Relaxed structures from a DFT study of the etch step *AlF2 + *F → AlF3(g) (the Al is an adatom, and takes F from the terrace) on RuAl(110) with 1.0 F per nm² on its terrace

They can include metastable forms and reference structures, such as a clean host or a free molecule. Learned potentials proposed many of the starting structures, and made any amorphous part.

A slab (Al33F3Ru32), relaxed in r2SCAN+rVV10 with the first 32 atoms held:
68
Lattice="11.9071 0 0 -5.9535 8.4196 0 0 0 22.5" pbc="T T F"
Al 1.488 0 6
Al 4.465 0 6
Al 7.442 0 6
Al 10.419 0 6
Ru 0 2.105 6
Ru 2.977 2.105 6
Ru 5.954 2.105 6
Ru 8.93 2.105 6
Al -1.488 4.21 6
Al 1.488 4.21 6
Al 4.465 4.21 6
Al 7.442 4.21 6
Ru -2.977 6.315 6
Ru 0 6.315 6
Ru 2.977 6.315 6
Ru 5.954 6.315 6
Ru 0 0 8.105
Ru 2.977 0 8.105
Ru 5.954 0 8.105
Ru 8.93 0 8.105
Al -1.488 2.105 8.105
Al 1.488 2.105 8.105
Al 4.465 2.105 8.105
Al 7.442 2.105 8.105
Ru -2.977 4.21 8.105
Ru 0 4.21 8.105
Ru 2.977 4.21 8.105
Ru 5.954 4.21 8.105
Al -4.465 6.315 8.105
Al -1.488 6.315 8.105
Al 1.488 6.315 8.105
Al 4.465 6.315 8.105
Al 7.464 4.207 10.139
Al 4.466 0.005 10.158
Al 7.445 0.008 10.187
Al 10.414 0.009 10.168
Ru 0.009 2.107 10.22
Ru 5.942 2.105 10.221
Ru 8.929 2.105 10.192
Al -1.48 4.213 10.204
Al 1.478 4.221 10.154
Al 4.442 4.215 10.221
Ru -2.979 6.316 10.188
Ru -0.003 6.323 10.18
Ru 2.98 6.325 10.19
Ru 5.955 6.317 10.191
Al -4.467 8.415 10.193
Ru 2.978 2.108 10.267
Ru 8.971 0.019 12.282
Al 1.481 1.878 12.332
Al -1.486 2.145 12.281
Al 7.439 2.059 12.306
Ru 6.031 4.223 12.27
Ru 8.866 4.189 12.277
Ru 0.081 4.251 12.275
Ru 2.858 4.296 12.32
Al -1.461 6.204 12.275
Al 4.434 6.244 12.273
Al -4.462 6.331 12.305
Al 1.486 6.415 12.259
Ru -2.901 8.316 12.263
Ru -0.047 8.4 12.259
Ru 5.88 8.354 12.274
Al 4.469 2.109 12.394
F 1.555 2.936 13.745
Al 4.54 4.078 14.241
F 4.32 2.301 14.319
F 4.52 4.691 15.766

A slab (Al33F3Ru32), relaxed in r2SCAN+rVV10 with the first 32 atoms held:
68
Lattice="11.9071 0 0 -5.9535 8.4196 0 0 0 22.5" pbc="T T F"
Al 1.488 0 6
Al 4.465 0 6
Al 7.442 0 6
Al 10.419 0 6
Ru 0 2.105 6
Ru 2.977 2.105 6
Ru 5.954 2.105 6
Ru 8.93 2.105 6
Al -1.488 4.21 6
Al 1.488 4.21 6
Al 4.465 4.21 6
Al 7.442 4.21 6
Ru -2.977 6.315 6
Ru 0 6.315 6
Ru 2.977 6.315 6
Ru 5.954 6.315 6
Ru 0 0 8.105
Ru 2.977 0 8.105
Ru 5.954 0 8.105
Ru 8.93 0 8.105
Al -1.488 2.105 8.105
Al 1.488 2.105 8.105
Al 4.465 2.105 8.105
Al 7.442 2.105 8.105
Ru -2.977 4.21 8.105
Ru 0 4.21 8.105
Ru 2.977 4.21 8.105
Ru 5.954 4.21 8.105
Al -4.465 6.315 8.105
Al -1.488 6.315 8.105
Al 1.488 6.315 8.105
Al 4.465 6.315 8.105
Al 7.451 4.205 10.121
Al 1.507 0.008 10.201
Al 10.415 0.007 10.186
Ru -0.004 2.108 10.192
Ru 2.999 2.111 10.226
Ru 5.947 2.096 10.22
Ru 8.922 2.099 10.194
Al -1.499 4.2 10.19
Al 1.499 4.21 10.2
Al 4.46 4.228 10.232
Ru -2.983 6.31 10.186
Ru -0.009 6.299 10.186
Ru 2.983 6.312 10.197
Ru 5.959 6.33 10.189
Al -1.492 8.402 10.178
Al 1.477 8.405 10.202
Ru -0.015 0.059 12.277
Al 7.418 2.029 12.304
Al 1.503 2.11 12.265
Al 10.375 2.136 12.296
Al 4.515 2.297 12.307
Ru -0.005 4.185 12.274
Ru 8.81 4.195 12.266
Ru 6.071 4.267 12.318
Al -1.525 6.206 12.261
Al 1.446 6.35 12.262
Al 4.515 6.331 12.257
Al -4.444 6.424 12.287
Ru -0.073 8.34 12.283
Ru -2.907 8.387 12.295
Ru 2.992 8.406 12.283
Ru 2.927 4.292 12.372
F 4.396 1.272 13.75
Al 4.904 4.341 14.439
F 3.228 4.035 14.647
F 5.557 4.686 15.908

A slab (Al33F3Ru32), relaxed in r2SCAN+rVV10 with the first 32 atoms held:
68
Lattice="11.9071 0 0 -5.9535 8.4196 0 0 0 22.5" pbc="T T F"
Al 1.488 0 6
Al 4.465 0 6
Al 7.442 0 6
Al 10.419 0 6
Ru 0 2.105 6
Ru 2.977 2.105 6
Ru 5.954 2.105 6
Ru 8.93 2.105 6
Al -1.488 4.21 6
Al 1.488 4.21 6
Al 4.465 4.21 6
Al 7.442 4.21 6
Ru -2.977 6.315 6
Ru 0 6.315 6
Ru 2.977 6.315 6
Ru 5.954 6.315 6
Ru 0 0 8.105
Ru 2.977 0 8.105
Ru 5.954 0 8.105
Ru 8.93 0 8.105
Al -1.488 2.105 8.105
Al 1.488 2.105 8.105
Al 4.465 2.105 8.105
Al 7.442 2.105 8.105
Ru -2.977 4.21 8.105
Ru 0 4.21 8.105
Ru 2.977 4.21 8.105
Ru 5.954 4.21 8.105
Al -4.465 6.315 8.105
Al -1.488 6.315 8.105
Al 1.488 6.315 8.105
Al 4.465 6.315 8.105
Al 7.477 4.217 10.146
Al 10.402 -0.001 10.195
Ru -0.002 2.098 10.188
Ru 2.976 2.088 10.195
Ru 5.972 2.093 10.233
Ru 8.913 2.094 10.224
Al -1.487 4.202 10.175
Al 1.475 4.204 10.154
Al 4.439 4.195 10.16
Ru -2.977 6.325 10.187
Ru -0.002 6.309 10.18
Ru 2.995 6.313 10.222
Ru 5.942 6.322 10.228
Al -4.466 8.417 10.193
Al -1.473 8.414 10.196
Al 1.485 8.398 10.18
Ru 5.939 4.294 12.204
Ru -0.017 0.028 12.268
Ru 2.999 0.013 12.282
Al -1.501 2.128 12.279
Al 1.481 2.077 12.31
Al 4.479 2.124 12.287
Ru 0.008 4.191 12.273
Ru 2.936 4.164 12.28
Ru -2.939 4.301 12.275
Al 1.473 6.251 12.251
Al -4.453 6.367 12.311
Al -1.44 6.353 12.271
Ru 0.041 8.38 12.298
Ru 2.91 8.411 12.281
Al 7.433 2.34 12.377
Al 4.398 6.388 12.453
F 7.448 1.213 13.737
Al 4.558 4.367 14.259
F 4.402 6.146 14.39
F 4.552 3.707 15.766

A slab (Al33F3Ru32, net moment 0.8 μB), relaxed in r2SCAN+rVV10 with the first 32 atoms held:
68
Lattice="11.9071 0 0 -5.9535 8.4196 0 0 0 22.5" pbc="T T F"
Al 1.488 0 6
Al 4.465 0 6
Al 7.442 0 6
Al 10.419 0 6
Ru 0 2.105 6
Ru 2.977 2.105 6
Ru 5.954 2.105 6
Ru 8.93 2.105 6
Al -1.488 4.21 6
Al 1.488 4.21 6
Al 4.465 4.21 6
Al 7.442 4.21 6
Ru -2.977 6.315 6
Ru 0 6.315 6
Ru 2.977 6.315 6
Ru 5.954 6.315 6
Ru 0 0 8.105
Ru 2.977 0 8.105
Ru 5.954 0 8.105
Ru 8.93 0 8.105
Al -1.488 2.105 8.105
Al 1.488 2.105 8.105
Al 4.465 2.105 8.105
Al 7.442 2.105 8.105
Ru -2.977 4.21 8.105
Ru 0 4.21 8.105
Ru 2.977 4.21 8.105
Ru 5.954 4.21 8.105
Al -4.465 6.315 8.105
Al -1.488 6.315 8.105
Al 1.488 6.315 8.105
Al 4.465 6.315 8.105
Al 7.464 4.208 10.139
Al 4.466 0.006 10.156
Al 7.445 0.008 10.187
Al 10.414 0.009 10.17
Ru 0.009 2.109 10.221
Ru 5.942 2.106 10.223
Ru 8.929 2.106 10.195
Al -1.48 4.214 10.202
Al 1.479 4.221 10.154
Al 4.442 4.216 10.219
Ru -2.979 6.317 10.191
Ru -0.004 6.323 10.182
Ru 2.979 6.325 10.191
Ru 5.956 6.319 10.193
Al -4.468 8.417 10.192
Ru 2.979 2.108 10.27
Ru 8.969 0.02 12.284
Al 1.481 1.881 12.332
Al -1.484 2.142 12.282
Al 7.438 2.061 12.309
Ru 6.03 4.224 12.268
Ru 8.869 4.188 12.279
Ru 0.078 4.251 12.277
Ru 2.861 4.298 12.319
Al -1.462 6.205 12.276
Al 4.434 6.247 12.272
Al -4.46 6.329 12.308
Al 1.485 6.415 12.259
Ru -2.9 8.317 12.263
Ru -0.05 8.402 12.26
Ru 5.883 8.354 12.276
Al 4.468 2.112 12.395
F 1.555 2.941 13.744
Al 4.545 4.084 14.243
F 4.321 2.307 14.321
F 4.526 4.7 15.767

A slab (Al33F3Ru32, net moment 0.5 μB), relaxed in r2SCAN+rVV10 with the first 32 atoms held:
68
Lattice="11.9071 0 0 -5.9535 8.4196 0 0 0 22.5" pbc="T T F"
Al 1.488 0 6
Al 4.465 0 6
Al 7.442 0 6
Al 10.419 0 6
Ru 0 2.105 6
Ru 2.977 2.105 6
Ru 5.954 2.105 6
Ru 8.93 2.105 6
Al -1.488 4.21 6
Al 1.488 4.21 6
Al 4.465 4.21 6
Al 7.442 4.21 6
Ru -2.977 6.315 6
Ru 0 6.315 6
Ru 2.977 6.315 6
Ru 5.954 6.315 6
Ru 0 0 8.105
Ru 2.977 0 8.105
Ru 5.954 0 8.105
Ru 8.93 0 8.105
Al -1.488 2.105 8.105
Al 1.488 2.105 8.105
Al 4.465 2.105 8.105
Al 7.442 2.105 8.105
Ru -2.977 4.21 8.105
Ru 0 4.21 8.105
Ru 2.977 4.21 8.105
Ru 5.954 4.21 8.105
Al -4.465 6.315 8.105
Al -1.488 6.315 8.105
Al 1.488 6.315 8.105
Al 4.465 6.315 8.105
Al 7.466 4.207 10.132
Al 1.485 0.015 10.186
Al 4.466 0.001 10.173
Al 10.419 0 10.184
Ru -0.009 2.111 10.193
Ru 2.995 2.113 10.227
Ru 5.944 2.107 10.23
Ru 8.928 2.098 10.191
Al -1.501 4.211 10.195
Al 1.493 4.207 10.2
Al 4.45 4.212 10.221
Ru -2.981 6.323 10.188
Ru -0.006 6.31 10.189
Ru 2.981 6.309 10.195
Ru 5.959 6.322 10.189
Al 1.49 8.415 10.186
Ru 11.889 0.021 12.287
Al 7.446 2.046 12.291
Al 1.482 2.102 12.27
Al 10.392 2.129 12.291
Ru -0.019 4.204 12.277
Ru 6.029 4.229 12.27
Ru 8.845 4.203 12.286
Al -1.518 6.264 12.285
Al 1.482 6.315 12.271
Al 4.502 6.293 12.273
Al -4.468 6.365 12.295
Ru -2.962 8.402 12.262
Ru -0.019 8.359 12.266
Ru 2.996 8.4 12.283
Al 4.493 2.097 12.409
Ru 2.939 4.236 12.357
F 4.558 2.131 14.322
Al 4.798 3.905 14.469
F 3.14 4.348 14.613
F 5.652 4.281 15.826

A slab (Al33F3Ru32, net moment 0.5 μB), relaxed in r2SCAN+rVV10 with the first 32 atoms held:
68
Lattice="11.9071 0 0 -5.9535 8.4196 0 0 0 22.5" pbc="T T F"
Al 1.488 0 6
Al 4.465 0 6
Al 7.442 0 6
Al 10.419 0 6
Ru 0 2.105 6
Ru 2.977 2.105 6
Ru 5.954 2.105 6
Ru 8.93 2.105 6
Al -1.488 4.21 6
Al 1.488 4.21 6
Al 4.465 4.21 6
Al 7.442 4.21 6
Ru -2.977 6.315 6
Ru 0 6.315 6
Ru 2.977 6.315 6
Ru 5.954 6.315 6
Ru 0 0 8.105
Ru 2.977 0 8.105
Ru 5.954 0 8.105
Ru 8.93 0 8.105
Al -1.488 2.105 8.105
Al 1.488 2.105 8.105
Al 4.465 2.105 8.105
Al 7.442 2.105 8.105
Ru -2.977 4.21 8.105
Ru 0 4.21 8.105
Ru 2.977 4.21 8.105
Ru 5.954 4.21 8.105
Al -4.465 6.315 8.105
Al -1.488 6.315 8.105
Al 1.488 6.315 8.105
Al 4.465 6.315 8.105
Al -1.514 4.207 10.132
Al 1.486 0.001 10.173
Al 4.47 0.015 10.186
Al 7.441 0.001 10.185
Ru 0.01 2.106 10.231
Ru 2.959 2.113 10.227
Ru 5.962 2.113 10.194
Ru 8.932 2.098 10.192
Al 1.505 4.212 10.222
Al 4.46 4.207 10.199
Al 7.455 4.211 10.195
Ru -2.973 6.324 10.188
Ru -0.005 6.322 10.19
Ru 2.973 6.309 10.195
Ru 5.96 6.31 10.189
Al 4.464 8.415 10.186
Ru 5.971 0.02 12.287
Al 10.414 2.049 12.292
Al 4.471 2.101 12.27
Al 7.468 2.129 12.291
Ru -2.894 4.203 12.287
Ru -0.074 4.228 12.27
Ru 5.971 4.204 12.277
Al 1.452 6.294 12.274
Al 4.472 6.316 12.271
Al 7.47 6.263 12.285
Al -1.485 6.362 12.296
Ru -2.992 8.401 12.261
Ru 2.958 8.401 12.282
Ru 5.973 8.361 12.265
Al 1.463 2.099 12.408
Ru 3.016 4.237 12.358
F 1.395 2.129 14.318
Al 1.154 3.904 14.469
F 2.814 4.345 14.616
F 0.301 4.275 15.827

A slab (Al33F3Ru32, net moment 0.4 μB), relaxed in r2SCAN+rVV10 with the first 32 atoms held:
68
Lattice="11.9071 0 0 -5.9535 8.4196 0 0 0 22.5" pbc="T T F"
Al 1.488 0 6
Al 4.465 0 6
Al 7.442 0 6
Al 10.419 0 6
Ru 0 2.105 6
Ru 2.977 2.105 6
Ru 5.954 2.105 6
Ru 8.93 2.105 6
Al -1.488 4.21 6
Al 1.488 4.21 6
Al 4.465 4.21 6
Al 7.442 4.21 6
Ru -2.977 6.315 6
Ru 0 6.315 6
Ru 2.977 6.315 6
Ru 5.954 6.315 6
Ru 0 0 8.105
Ru 2.977 0 8.105
Ru 5.954 0 8.105
Ru 8.93 0 8.105
Al -1.488 2.105 8.105
Al 1.488 2.105 8.105
Al 4.465 2.105 8.105
Al 7.442 2.105 8.105
Ru -2.977 4.21 8.105
Ru 0 4.21 8.105
Ru 2.977 4.21 8.105
Ru 5.954 4.21 8.105
Al -4.465 6.315 8.105
Al -1.488 6.315 8.105
Al 1.488 6.315 8.105
Al 4.465 6.315 8.105
Al 1.489 0.002 10.18
Al 10.417 0 10.191
Ru -0.001 2.109 10.189
Ru 2.978 2.109 10.188
Ru 5.956 2.106 10.189
Ru 8.928 2.107 10.189
Al -1.479 4.212 10.202
Al 4.457 4.212 10.202
Al 7.441 4.209 10.191
Ru -2.98 6.313 10.188
Ru -0.007 6.307 10.191
Ru 2.984 6.306 10.191
Ru 5.956 6.313 10.188
Al -1.488 8.419 10.192
Al 1.489 8.416 10.186
Al 1.488 4.215 10.25
Al 1.489 2.137 12.247
Al 1.488 6.32 12.227
Ru 0.024 0.002 12.282
Ru 2.953 0.002 12.283
Ru 5.96 0.015 12.285
Ru 8.923 0.016 12.286
Al 4.464 2.086 12.27
Al 7.441 2.115 12.289
Al 10.42 2.086 12.27
Ru -2.972 4.204 12.279
Ru 5.948 4.204 12.281
Al -1.499 6.337 12.272
Al 4.476 6.338 12.272
Al 7.441 6.293 12.283
Ru -0.047 4.232 12.387
Ru 3.024 4.233 12.383
Al 1.492 4.717 14.529
F 2.927 3.843 14.769
F 0.05 3.854 14.767
F 1.494 6.183 15.302
